Relaxed structures: Fm-3m Al(100) on P4/nmm HfSiS(001)

8 cells of Al(100) on 5 of HfSiS(001), with [010] along [120]; the film is strained by −1.2% and −1.2% in the plane and +1.5% along its normal. The learned potential PET-MAD placed the film on the substrate, for up to three pairs of terminations. DFT then relaxed up to 6 Å on each side of the interface, with the rest of the substrate held and the rest of the film rigid, and the same atoms of each slab alone.

The interface (Al48Hf20S20Si20), relaxed in r2SCAN+rVV10:
108
Lattice="3.5148 7.0297 0 -7.0297 3.5148 0 0 0 40.32" pbc="T T F"
S -5.273 3.517 6.813
S -1.758 3.517 6.813
S 1.757 3.517 6.813
S -1.758 7.032 6.813
S 1.757 7.032 6.813
Hf -3.515 1.759 7.788
Hf 0 1.759 7.788
Hf -3.515 5.274 7.788
Hf 0 5.274 7.788
Hf -3.515 8.789 7.788
Si -0.003 0.001 9.9
Si -1.759 1.758 9.901
Si -3.518 3.516 9.9
Si -0.003 3.516 9.9
Si -5.274 5.273 9.901
Si -1.759 5.273 9.901
Si 1.756 5.273 9.901
Si -3.518 7.031 9.9
Si -0.003 7.031 9.9
Si -1.759 8.788 9.901
Hf -5.272 3.515 12.025
Hf -1.757 3.515 12.025
Hf 1.757 3.515 12.025
Hf -1.757 7.03 12.025
Hf 1.757 7.03 12.025
S -3.515 1.757 12.913
S 0 1.757 12.913
S -3.515 5.272 12.913
S 0 5.272 12.913
S -3.515 8.787 12.913
S -5.272 3.515 14.846
S -1.757 3.515 14.846
S 1.757 3.515 14.846
S -1.757 7.03 14.846
S 1.757 7.03 14.846
Hf -3.515 1.757 15.735
Hf 0 1.757 15.735
Hf -3.515 5.272 15.735
Hf 0 5.272 15.735
Hf -3.515 8.787 15.735
Si -1.758 1.758 17.89
Si -3.512 3.517 17.881
Si -0.004 3.512 17.885
Si -5.275 5.276 17.881
Si -1.761 5.275 17.885
Si 1.76 5.269 17.885
Si -3.515 7.03 17.89
Si 0.002 7.032 17.885
Si 3.511 7.027 17.88
Si -1.756 8.783 17.881
Hf -5.273 3.515 19.958
Hf -1.751 3.521 19.999
Hf 1.75 3.522 19.998
Hf -1.753 7.022 19.998
Hf 1.749 7.024 19.997
S 0.001 5.273 20.934
S 0.007 1.725 20.981
S -3.527 1.787 20.982
S -3.548 5.263 20.982
S -3.486 8.797 20.981
Al 0.014 1.022 23.382
Al -3.597 2.489 23.386
Al -4.279 5.221 23.383
Al -2.813 8.832 23.385
Al -1.095 3.604 23.496
Al 1.635 4.205 23.494
Al -1.694 6.334 23.496
Al 1.034 6.934 23.494
Al -5.308 3.512 25.439
Al -1.79 1.753 25.454
Al 0.842 2.614 25.497
Al -2.69 4.392 25.498
Al -0.034 5.27 25.472
Al 2.621 6.143 25.5
Al -3.548 7.026 25.455
Al -0.909 7.925 25.5
Al -0.042 0.858 27.508
Al -3.544 2.651 27.508
Al -0.913 3.507 27.517
Al 1.727 4.391 27.518
Al -4.447 5.276 27.508
Al -1.797 6.146 27.518
Al 0.842 7.031 27.519
Al -2.654 8.777 27.507
Al -1.793 1.754 29.591
Al 0.843 2.633 29.591
Al -5.308 3.511 29.591
Al -2.672 4.39 29.591
Al -0.036 5.269 29.591
Al 2.6 6.148 29.591
Al -3.551 7.026 29.591
Al -0.914 7.905 29.591
Al -0.039 0.875 31.626
Al -3.554 2.632 31.626
Al -0.918 3.511 31.626
Al 1.718 4.389 31.626
Al -4.432 5.268 31.626
Al -1.796 6.147 31.626
Al 0.84 7.025 31.626
Al -2.675 8.783 31.626
Al -1.796 1.753 33.673
Al 0.841 2.631 33.673
Al -5.311 3.51 33.673
Al -2.674 4.389 33.673
Al -0.038 5.267 33.673
Al 2.598 6.146 33.673
Al -3.553 7.025 33.673
Al -0.917 7.904 33.673

The strained slab of Fm-3m Al(100) alone (Al48), relaxed in r2SCAN+rVV10:
48
Lattice="3.5148 7.0297 0 -7.0297 3.5148 0 0 0 24" pbc="T T F"
Al -0.041 0.875 6.9
Al -3.556 2.632 6.9
Al -0.919 3.511 6.9
Al 1.717 4.389 6.9
Al -4.434 5.268 6.9
Al -1.798 6.147 6.9
Al 0.838 7.025 6.9
Al -2.677 8.783 6.9
Al -1.798 1.753 8.928
Al 0.838 2.632 8.928
Al -5.313 3.511 8.928
Al -2.676 4.389 8.928
Al -0.04 5.268 8.928
Al 2.596 6.147 8.928
Al -3.555 7.025 8.928
Al -0.919 7.904 8.928
Al -0.04 0.874 10.949
Al -3.555 2.632 10.949
Al -0.919 3.51 10.949
Al 1.717 4.389 10.949
Al -4.434 5.268 10.949
Al -1.797 6.146 10.949
Al 0.839 7.025 10.949
Al -2.676 8.783 10.949
Al -1.797 1.753 13.017
Al 0.839 2.631 13.017
Al -5.312 3.51 13.017
Al -2.675 4.389 13.017
Al -0.039 5.268 13.017
Al 2.597 6.146 13.017
Al -3.554 7.025 13.017
Al -0.918 7.904 13.017
Al -0.042 0.873 15.051
Al -3.557 2.631 15.051
Al -0.921 3.509 15.051
Al 1.715 4.388 15.051
Al -4.436 5.267 15.051
Al -1.8 6.145 15.051
Al 0.836 7.024 15.051
Al -2.679 8.781 15.051
Al -1.799 1.751 17.099
Al 0.837 2.63 17.099
Al -5.314 3.509 17.099
Al -2.678 4.387 17.099
Al -0.042 5.266 17.099
Al 2.594 6.145 17.099
Al -3.557 7.024 17.099
Al -0.92 7.902 17.099
